Relaxed surfaces of NiB4 (R-3m)

Miller indices refer to the conventional cell with roughly a = 2.9 Å, c = 15.2 Å. A slab's termination, or an adsorbate's site, needn't be the most stable one. Unless it was free, the lattice is the bulk crystal's, which may come from another functional.

A (11-23) slab with CO added as an adsorbate (B56CNi14O), relaxed in RPBE with the first 35 atoms held:
72
Lattice="6.7475 0 0 0.4163 7.9021 0 0 0 23.8086" pbc="T T F"
Ni 0.434 7.79 6.003
B 2.314 7.505 6.225
B 1.672 1.314 6.366
B 2.981 2.332 6.392
B 5.103 4.945 6.402
B 3.9 3.686 6.495
B 6.272 6.06 6.466
B 3.196 0.518 6.633
B 6.717 4.5 6.873
Ni 4.859 1.714 7.233
Ni 1.588 5.795 7.193
B 0.147 1.282 7.332
B 3.635 5.1 7.489
B 6.429 3.001 7.746
B 3.258 6.915 7.655
B 4.949 6.115 7.91
B 1.372 2.217 8.031
B 4.128 0.011 8.101
B 1 3.977 8.134
Ni 3.008 3.421 8.502
Ni 6.53 7.432 8.506
B 4.987 2.893 8.896
B 1.799 6.886 8.91
B 0.962 0.778 9.146
B 4.514 4.724 9.162
B 6.22 3.919 9.393
B 3.069 7.877 9.401
B 2.231 1.8 9.595
B 5.775 5.756 9.573
Ni 4.256 1.188 9.888
Ni 1.034 5.193 9.929
B 6.243 0.639 10.284
B 3.045 4.598 10.297
B 5.781 2.471 10.544
B 2.624 6.42 10.538
B 0.749 1.678 10.774
B 4.321 5.634 10.767
B 0.285 3.514 11.025
B 3.902 7.453 11.009
Ni 2.272 2.963 11.414
Ni 5.915 6.855 11.404
B 4.297 2.342 11.712
B 1.171 6.31 11.724
B 0.306 0.24 11.928
B 3.875 4.171 11.907
B 2.437 7.332 12.139
B 5.567 3.377 12.161
B 1.558 1.251 12.424
B 5.133 5.17 12.4
Ni 3.549 0.713 12.813
Ni 0.407 4.669 12.796
B 5.589 0.158 13.178
B 2.392 4.14 13.195
B 5.162 1.938 13.271
B 1.997 5.94 13.382
B 0.101 1.17 13.562
B 3.67 5.146 13.653
B 3.298 6.955 13.809
B 6.382 2.896 13.931
Ni 1.671 2.433 14.077
Ni 5.342 6.259 14.099
B 3.331 3.623 14.654
B 0.678 5.964 14.738
B 6.885 7.694 14.704
B 2.628 0.447 14.821
B 3.545 1.812 14.901
B 4.855 2.841 14.922
B 1.853 7.072 14.91
B 4.637 4.547 15.071
Ni 6.518 4.264 15.29
C 6.017 0.198 16.099
O 5.804 0.356 17.218

A (11-23) slab with CO added as an adsorbate (B56CNi14O), relaxed in RPBE with the first 35 atoms held:
72
Lattice="6.7475 0 0 0.4163 7.9021 0 0 0 23.8086" pbc="T T F"
Ni 0.434 7.79 6.003
B 2.314 7.505 6.225
B 1.672 1.314 6.366
B 2.981 2.332 6.392
B 5.103 4.945 6.402
B 3.9 3.686 6.495
B 6.272 6.06 6.466
B 3.196 0.518 6.633
B 6.717 4.5 6.873
Ni 4.859 1.714 7.233
Ni 1.588 5.795 7.193
B 0.147 1.282 7.332
B 3.635 5.1 7.489
B 6.429 3.001 7.746
B 3.258 6.915 7.655
B 4.949 6.115 7.91
B 1.372 2.217 8.031
B 4.128 0.011 8.101
B 1 3.977 8.134
Ni 3.008 3.421 8.502
Ni 6.53 7.432 8.506
B 4.987 2.893 8.896
B 1.799 6.886 8.91
B 0.962 0.778 9.146
B 4.514 4.724 9.162
B 6.22 3.919 9.393
B 3.069 7.877 9.401
B 2.231 1.8 9.595
B 5.775 5.756 9.573
Ni 4.256 1.188 9.888
Ni 1.034 5.193 9.929
B 6.243 0.639 10.284
B 3.045 4.598 10.297
B 5.781 2.471 10.544
B 2.624 6.42 10.538
B 0.752 1.679 10.767
B 4.322 5.632 10.77
B 0.285 3.517 11.033
B 3.897 7.456 11.012
Ni 2.271 2.966 11.415
Ni 5.904 6.861 11.386
B 4.294 2.349 11.709
B 1.165 6.291 11.74
B 0.309 0.231 11.916
B 3.874 4.174 11.902
B 2.429 7.329 12.143
B 5.566 3.372 12.16
B 1.542 1.259 12.418
B 5.14 5.163 12.397
Ni 3.523 0.724 12.806
Ni 0.408 4.618 12.865
B 5.527 0.176 13.187
B 2.406 4.135 13.199
B 5.147 1.934 13.275
B 1.992 5.94 13.399
B 0.104 1.144 13.562
B 3.682 5.141 13.66
B 3.301 6.957 13.818
B 6.368 2.877 13.959
Ni 1.654 2.45 14.091
Ni 5.361 6.239 14.101
B 6.968 7.545 14.445
B 3.336 3.637 14.686
B 2.62 0.469 14.81
B 0.666 5.971 14.813
B 3.538 1.823 14.914
B 4.854 2.842 14.915
B 1.824 7.111 14.881
B 4.633 4.549 15.068
Ni 6.554 4.211 15.436
C 6.898 4.462 17.195
O 0.355 4.62 18.317

A (10-11) slab with O added as an adsorbate (B24Ni6O), relaxed in RPBE with the first 16 atoms held:
31
Lattice="1.4615 5.1288 0 -5.846 0 0 0 0 20.2208" pbc="T T F"
B -2.923 3.719 5.761
B 0 3.719 5.761
B -2.923 2.106 6.097
B 0 2.106 6.097
Ni -4.385 5.096 6.341
Ni -1.462 5.096 6.341
B -4.385 3.057 6.656
B -1.462 3.057 6.656
B -4.385 1.37 6.891
B -1.462 1.37 6.891
B -4.385 4.146 8.218
B -1.462 4.146 8.218
B -4.385 2.481 8.565
B -1.462 2.481 8.565
Ni -4.385 0.416 8.86
Ni -1.462 0.416 8.86
B -2.928 3.49 9.166
B 0.003 3.475 9.165
B -2.92 1.828 9.477
B 0 1.804 9.486
B -0.028 4.513 10.851
B -2.91 4.608 10.946
B -2.965 2.911 10.996
B 0.048 2.873 10.988
Ni -2.818 0.88 11.326
Ni -0.122 0.865 11.375
B -4.388 3.809 11.558
B -1.475 3.878 11.742
B -4.377 2.158 11.832
B -1.484 2.111 12.326
O -1.457 3.217 13.111

A (10-11) slab with O added as an adsorbate (B24Ni6O), relaxed in RPBE with the first 16 atoms held:
31
Lattice="1.4615 5.1288 0 -5.846 0 0 0 0 20.2208" pbc="T T F"
B -2.923 3.719 5.761
B 0 3.719 5.761
B -2.923 2.106 6.097
B 0 2.106 6.097
Ni -4.385 5.096 6.341
Ni -1.462 5.096 6.341
B -4.385 3.057 6.656
B -1.462 3.057 6.656
B -4.385 1.37 6.891
B -1.462 1.37 6.891
B -4.385 4.146 8.218
B -1.462 4.146 8.218
B -4.385 2.481 8.565
B -1.462 2.481 8.565
Ni -4.385 0.416 8.86
Ni -1.462 0.416 8.86
B -2.928 3.483 9.163
B 0.005 3.477 9.166
B -2.909 1.825 9.498
B -0.007 1.818 9.503
B -2.872 4.499 10.864
B -0.046 4.513 10.867
B -2.921 2.857 11.125
B 0.004 2.858 11.106
Ni -2.96 0.807 11.217
Ni 0.064 0.765 11.223
B -4.389 3.794 11.499
B -4.386 2.128 11.793
B -1.455 3.79 11.769
B -1.438 3.86 13.437
O -1.414 3.928 14.654

A (10-11) slab with CO added as an adsorbate (B24CNi6O), relaxed in RPBE with the first 16 atoms held:
32
Lattice="1.4615 5.1288 0 -5.846 0 0 0 0 20.2208" pbc="T T F"
B -2.923 3.719 5.761
B 0 3.719 5.761
B -2.923 2.106 6.097
B 0 2.106 6.097
Ni -4.385 5.096 6.341
Ni -1.462 5.096 6.341
B -4.385 3.057 6.656
B -1.462 3.057 6.656
B -4.385 1.37 6.891
B -1.462 1.37 6.891
B -4.385 4.146 8.218
B -1.462 4.146 8.218
B -4.385 2.481 8.565
B -1.462 2.481 8.565
Ni -4.385 0.416 8.86
Ni -1.462 0.416 8.86
B -2.915 3.474 9.17
B -0.011 3.479 9.179
B -2.928 1.818 9.488
B 0.007 1.82 9.493
B -2.92 4.556 10.809
B -0.004 4.611 10.848
B -2.926 2.89 11.062
B 0.012 2.899 11.06
Ni 0.096 0.836 11.33
Ni -3.019 0.865 11.343
B -1.452 3.902 11.582
B -4.397 3.864 11.681
B -4.39 2.267 11.979
B -1.451 2.277 12.07
C -1.436 2.019 13.531
O -1.434 1.848 14.677

A (10-11) slab with CO added as an adsorbate (B24CNi6O), relaxed in RPBE with the first 16 atoms held:
32
Lattice="1.4615 5.1288 0 -5.846 0 0 0 0 20.2208" pbc="T T F"
B -2.923 3.719 5.761
B 0 3.719 5.761
B -2.923 2.106 6.097
B 0 2.106 6.097
Ni -4.385 5.096 6.341
Ni -1.462 5.096 6.341
B -4.385 3.057 6.656
B -1.462 3.057 6.656
B -4.385 1.37 6.891
B -1.462 1.37 6.891
B -4.385 4.146 8.218
B -1.462 4.146 8.218
B -4.385 2.481 8.565
B -1.462 2.481 8.565
Ni -4.385 0.416 8.86
Ni -1.462 0.416 8.86
B -2.922 3.487 9.137
B 0 3.467 9.184
B -2.924 1.801 9.486
B 0.005 1.802 9.458
B -2.908 4.301 10.808
B 0.004 2.871 10.942
B -0.01 4.602 10.871
Ni 0.075 0.705 11.247
Ni -2.965 0.821 11.292
B -4.396 3.779 11.617
B -1.429 3.783 11.615
B -2.909 2.78 11.736
B -4.567 2.217 12.198
B -1.257 2.187 12.154
C 0.014 1.861 13.25
O -0.013 1.441 14.381

A (11-23) slab with O added as an adsorbate (B48Ni12O), relaxed in RPBE with the first 35 atoms held:
61
Lattice="6.7475 0 0 0.4163 7.9021 0 0 0 22.4045" pbc="T T F"
Ni 0.427 7.794 6.005
B 2.305 7.508 6.242
B 1.668 1.314 6.374
B 2.979 2.335 6.4
B 5.103 4.94 6.403
B 3.89 3.697 6.481
B 6.271 6.058 6.48
B 3.189 0.527 6.645
B 6.715 4.497 6.883
Ni 4.851 1.708 7.232
Ni 1.587 5.79 7.178
B 0.141 1.281 7.348
B 3.632 5.09 7.497
B 3.261 6.903 7.648
B 6.423 3 7.75
B 4.944 6.11 7.917
B 1.368 2.222 8.037
B 4.13 0.004 8.112
B 0.996 3.986 8.153
Ni 3.013 3.4 8.505
Ni 6.53 7.418 8.501
B 4.981 2.884 8.906
B 1.787 6.867 8.909
B 0.952 0.764 9.141
B 4.506 4.725 9.159
B 6.221 3.923 9.377
B 3.058 7.87 9.393
B 2.232 1.782 9.596
B 5.757 5.763 9.604
Ni 4.255 1.169 9.914
Ni 1.01 5.211 9.991
B 6.255 0.617 10.301
B 3.033 4.599 10.308
B 5.791 2.457 10.528
B 2.623 6.413 10.511
B 0.757 1.65 10.741
B 4.328 5.613 10.768
B 0.285 3.489 11.014
B 3.885 7.417 11.002
Ni 2.241 2.981 11.434
Ni 5.887 6.89 11.396
B 4.247 2.431 11.777
B 3.917 4.188 11.847
B 1.156 6.355 11.772
B 0.322 0.237 11.966
B 5.592 3.398 12.155
B 2.414 7.362 12.265
B 1.587 1.301 12.427
B 5.113 5.106 12.555
Ni 3.631 0.619 12.711
Ni 0.435 4.654 12.721
B 5.28 1.887 13.025
B 5.657 0.285 13.294
B 2.026 5.864 13.26
B 1.147 2.662 13.426
B 0.102 1.341 13.473
B 3.626 5.045 13.594
B 3.306 6.779 13.727
Ni 5.21 6.502 13.899
B 2.014 3.97 13.979
O 3.242 4.019 14.583

A (11-23) slab with O added as an adsorbate (B48Ni12O), relaxed in RPBE with the first 35 atoms held:
61
Lattice="6.7475 0 0 0.4163 7.9021 0 0 0 22.4045" pbc="T T F"
Ni 0.427 7.794 6.005
B 2.305 7.508 6.242
B 1.668 1.314 6.374
B 2.979 2.335 6.4
B 5.103 4.94 6.403
B 3.89 3.697 6.481
B 6.271 6.058 6.48
B 3.189 0.527 6.645
B 6.715 4.497 6.883
Ni 4.851 1.708 7.232
Ni 1.587 5.79 7.178
B 0.141 1.281 7.348
B 3.632 5.09 7.497
B 3.261 6.903 7.648
B 6.423 3 7.75
B 4.944 6.11 7.917
B 1.368 2.222 8.037
B 4.13 0.004 8.112
B 0.996 3.986 8.153
Ni 3.013 3.4 8.505
Ni 6.53 7.418 8.501
B 4.981 2.884 8.906
B 1.787 6.867 8.909
B 0.952 0.764 9.141
B 4.506 4.725 9.159
B 6.221 3.923 9.377
B 3.058 7.87 9.393
B 2.232 1.782 9.596
B 5.757 5.763 9.604
Ni 4.255 1.169 9.914
Ni 1.01 5.211 9.991
B 6.255 0.617 10.301
B 3.033 4.599 10.308
B 5.791 2.457 10.528
B 2.623 6.413 10.511
B 0.753 1.657 10.769
B 4.314 5.617 10.802
B 0.335 3.475 10.948
B 3.9 7.426 11.002
Ni 2.299 2.955 11.403
Ni 5.877 6.908 11.357
B 4.342 2.404 11.726
B 1.197 6.482 11.819
B 0.265 0.313 11.934
B 3.934 4.185 11.945
B 5.644 3.375 12.193
B 5.238 5.173 12.485
Ni 3.567 0.713 12.638
B 1.333 1.444 12.624
Ni 0.517 4.598 12.644
B 2.169 7.629 12.749
B 5.292 1.824 13.11
B 2.159 5.919 13.223
B 6.72 2.514 13.507
B 2.467 4.166 13.519
B 3.71 5.216 13.49
B 3.492 6.886 13.52
B 1.531 2.872 13.574
Ni 5.266 6.364 14.062
B 5.104 0.644 14.27
O 5.875 7.808 15.252
